Relaxed structures from a DFT study of ZnO (P63mc); wurtzite structure, in tension along [2-1-10]

They can include metastable forms, forms that only their symmetry keeps from distorting, and reference structures, such as a clean host or a free molecule. Many lattices were held, and may come from another functional.

The crystal (ZnO), relaxed in r2SCAN with its tensile strain held at 1% and its other strains free:
{"group": "Cmc2_1", "cell": {"a": 3.272, "b": 5.585, "c": 5.204}, "sites": [["O", "4a", 0, 0.1684, 0.6209], ["Zn", "4a", 0, 0.1674, 0.0021]]}

The crystal (ZnO), relaxed in r2SCAN with its tensile strain held at 2.5% and its other strains free:
{"group": "Cmc2_1", "cell": {"a": 3.321, "b": 5.543, "c": 5.183}, "sites": [["O", "4a", 0, 0.1709, 0.6199], ["Zn", "4a", 0, 0.1689, 0.0031]]}

The crystal (ZnO), relaxed in r2SCAN with its tensile strain held at 5% and its other strains free:
{"group": "Cmc2_1", "cell": {"a": 3.402, "b": 5.474, "c": 5.142}, "sites": [["O", "4a", 0, 0.1755, 0.618], ["Zn", "4a", 0, 0.1709, 0.005]]}

The crystal (ZnO), relaxed in r2SCAN with its tensile strain held at 7.5% and its other strains free:
{"group": "Cmc2_1", "cell": {"a": 3.483, "b": 5.401, "c": 5.095}, "sites": [["O", "4a", 0, 0.1804, 0.616], ["Zn", "4a", 0, 0.1728, 0.007]]}

The crystal (ZnO), relaxed in r2SCAN with its tensile strain held at 10% and its other strains free:
{"group": "Cmc2_1", "cell": {"a": 3.564, "b": 5.324, "c": 5.047}, "sites": [["O", "4a", 0, 0.1854, 0.8862], ["Zn", "4a", 0, 0.1751, 0.4908]]}

The crystal (ZnO), relaxed in r2SCAN with its tensile strain held at 12.5% and its other strains free:
{"group": "Cmc2_1", "cell": {"a": 3.645, "b": 5.244, "c": 4.994}, "sites": [["O", "4a", 0, 0.1913, 0.6117], ["Zn", "4a", 0, 0.1768, 0.0113]]}

The crystal (ZnO), relaxed in r2SCAN with its tensile strain held at 15% and its other strains free:
{"group": "Cmc2_1", "cell": {"a": 3.726, "b": 5.158, "c": 4.932}, "sites": [["O", "4a", 0, 0.1969, 0.6092], ["Zn", "4a", 0, 0.1794, 0.0138]]}

The crystal (ZnO), relaxed in r2SCAN with its tensile strain held at 20% and its other strains free:
{"group": "Cmc2_1", "cell": {"a": 3.888, "b": 4.925, "c": 4.748}, "sites": [["O", "4a", 0, 0.2108, 0.6002], ["Zn", "4a", 0, 0.1912, 0.0228]]}

The crystal (ZnO), relaxed in r2SCAN with its tensile strain held at 18.75% and its other strains free:
{"group": "Cmc2_1", "cell": {"a": 3.847, "b": 4.995, "c": 4.813}, "sites": [["O", "4a", 0, 0.2065, 0.6037], ["Zn", "4a", 0, 0.1871, 0.0193]]}

The crystal (ZnO), relaxed in r2SCAN with its tensile strain held at 17.5% and its other strains free:
{"group": "Cmc2_1", "cell": {"a": 3.807, "b": 5.056, "c": 4.86}, "sites": [["O", "4a", 0, 0.2033, 0.6059], ["Zn", "4a", 0, 0.1835, 0.0171]]}

The crystal (ZnO), relaxed in PBEsol with its tensile strain held at 1% and its other strains free:
{"group": "Cmc2_1", "cell": {"a": 3.264, "b": 5.57, "c": 5.203}, "sites": [["O", "4a", 0, 0.1684, 0.6213], ["Zn", "4a", 0, 0.1675, 0.0017]]}

The crystal (ZnO), relaxed in PBEsol with its tensile strain held at 2.5% and its other strains free:
{"group": "Cmc2_1", "cell": {"a": 3.312, "b": 5.531, "c": 5.181}, "sites": [["O", "4a", 0, 0.171, 0.6202], ["Zn", "4a", 0, 0.1687, 0.0028]]}

The crystal (ZnO), relaxed in PBEsol with its tensile strain held at 5% and its other strains free:
{"group": "Cmc2_1", "cell": {"a": 3.393, "b": 5.459, "c": 5.14}, "sites": [["O", "4a", 0, 0.1757, 0.6184], ["Zn", "4a", 0, 0.1706, 0.0046]]}

The crystal (ZnO), relaxed in PBEsol with its tensile strain held at 7.5% and its other strains free:
{"group": "Cmc2_1", "cell": {"a": 3.474, "b": 5.389, "c": 5.098}, "sites": [["O", "4a", 0, 0.1807, 0.6165], ["Zn", "4a", 0, 0.1724, 0.0065]]}

The crystal (ZnO), relaxed in PBEsol with its tensile strain held at 10% and its other strains free:
{"group": "Cmc2_1", "cell": {"a": 3.554, "b": 5.314, "c": 5.054}, "sites": [["O", "4a", 0, 0.1862, 0.8853], ["Zn", "4a", 0, 0.1739, 0.4917]]}

The crystal (ZnO), relaxed in PBEsol with its tensile strain held at 12.5% and its other strains free:
{"group": "Cmc2_1", "cell": {"a": 3.635, "b": 5.234, "c": 5.004}, "sites": [["O", "4a", 0, 0.192, 0.6127], ["Zn", "4a", 0, 0.1754, 0.0103]]}

The crystal (ZnO), relaxed in PBEsol with its tensile strain held at 15% and its other strains free:
{"group": "Cmc2_1", "cell": {"a": 3.716, "b": 5.152, "c": 4.951}, "sites": [["O", "4a", 0, 0.1978, 0.6107], ["Zn", "4a", 0, 0.1773, 0.0123]]}

The crystal (ZnO), relaxed in PBEsol with its tensile strain held at 20% and its other strains free:
{"group": "Cmc2_1", "cell": {"a": 3.877, "b": 4.883, "c": 4.823}, "sites": [["O", "4a", 0, 0.2129, 0.605], ["Zn", "4a", 0, 0.1888, 0.018]]}

The crystal (ZnO), relaxed in PBEsol with its tensile strain held at 17.5% and its other strains free:
{"group": "Cmc2_1", "cell": {"a": 3.797, "b": 5.038, "c": 4.888}, "sites": [["O", "4a", 0, 0.2046, 0.6082], ["Zn", "4a", 0, 0.1814, 0.0148]]}

The crystal (ZnO), relaxed in RPBE with its tensile strain held at 1% and its other strains free:
{"group": "Cmc2_1", "cell": {"a": 3.353, "b": 5.726, "c": 5.343}, "sites": [["O", "4a", 0, 0.1683, 0.6213], ["Zn", "4a", 0, 0.1673, 0.0017]]}

The crystal (ZnO), relaxed in RPBE with its tensile strain held at 2.5% and its other strains free:
{"group": "Cmc2_1", "cell": {"a": 3.403, "b": 5.688, "c": 5.322}, "sites": [["O", "4a", 0, 0.1708, 0.6204], ["Zn", "4a", 0, 0.1681, 0.0026]]}

The crystal (ZnO), relaxed in RPBE with its tensile strain held at 5% and its other strains free:
{"group": "Cmc2_1", "cell": {"a": 3.486, "b": 5.625, "c": 5.285}, "sites": [["O", "4a", 0, 0.1749, 0.6188], ["Zn", "4a", 0, 0.1695, 0.0042]]}

The crystal (ZnO), relaxed in RPBE with its tensile strain held at 7.5% and its other strains free:
{"group": "Cmc2_1", "cell": {"a": 3.569, "b": 5.563, "c": 5.246}, "sites": [["O", "4a", 0, 0.1792, 0.6172], ["Zn", "4a", 0, 0.1708, 0.0058]]}

The crystal (ZnO), relaxed in RPBE with its tensile strain held at 10% and its other strains free:
{"group": "Cmc2_1", "cell": {"a": 3.652, "b": 5.497, "c": 5.205}, "sites": [["O", "4a", 0, 0.1837, 0.6158], ["Zn", "4a", 0, 0.1717, 0.0072]]}

The crystal (ZnO), relaxed in RPBE with its tensile strain held at 12.5% and its other strains free:
{"group": "Cmc2_1", "cell": {"a": 3.735, "b": 5.426, "c": 5.163}, "sites": [["O", "4a", 0, 0.1884, 0.6147], ["Zn", "4a", 0, 0.1723, 0.0083]]}

The crystal (ZnO), relaxed in RPBE with its tensile strain held at 15% and its other strains free:
{"group": "Cmc2_1", "cell": {"a": 3.818, "b": 5.354, "c": 5.122}, "sites": [["O", "4a", 0, 0.1933, 0.6137], ["Zn", "4a", 0, 0.1728, 0.0093]]}

The crystal (ZnO), relaxed in RPBE with its tensile strain held at 17.5% and its other strains free:
{"group": "Cmc2_1", "cell": {"a": 3.901, "b": 5.281, "c": 5.083}, "sites": [["O", "4a", 0, 0.1979, 0.8873], ["Zn", "4a", 0, 0.1739, 0.4897]]}

The crystal (ZnO), relaxed in RPBE with its tensile strain held at 22.5% and its other strains free:
{"group": "Cmc2_1", "cell": {"a": 4.067, "b": 5.05, "c": 4.989}, "sites": [["O", "4a", 0, 0.2099, 0.8903], ["Zn", "4a", 0, 0.181, 0.4867]]}

The crystal (ZnO), relaxed in RPBE with its tensile strain held at 21.15% and its other strains free:
{"group": "Cmc2_1", "cell": {"a": 4.022, "b": 5.132, "c": 5.011}, "sites": [["O", "4a", 0, 0.206, 0.6105], ["Zn", "4a", 0, 0.1782, 0.0125]]}

The crystal (ZnO), relaxed in RPBE with its tensile strain held at 20% and its other strains free:
{"group": "Cmc2_1", "cell": {"a": 3.984, "b": 5.181, "c": 5.032}, "sites": [["O", "4a", 0, 0.2033, 0.8889], ["Zn", "4a", 0, 0.1767, 0.4881]]}
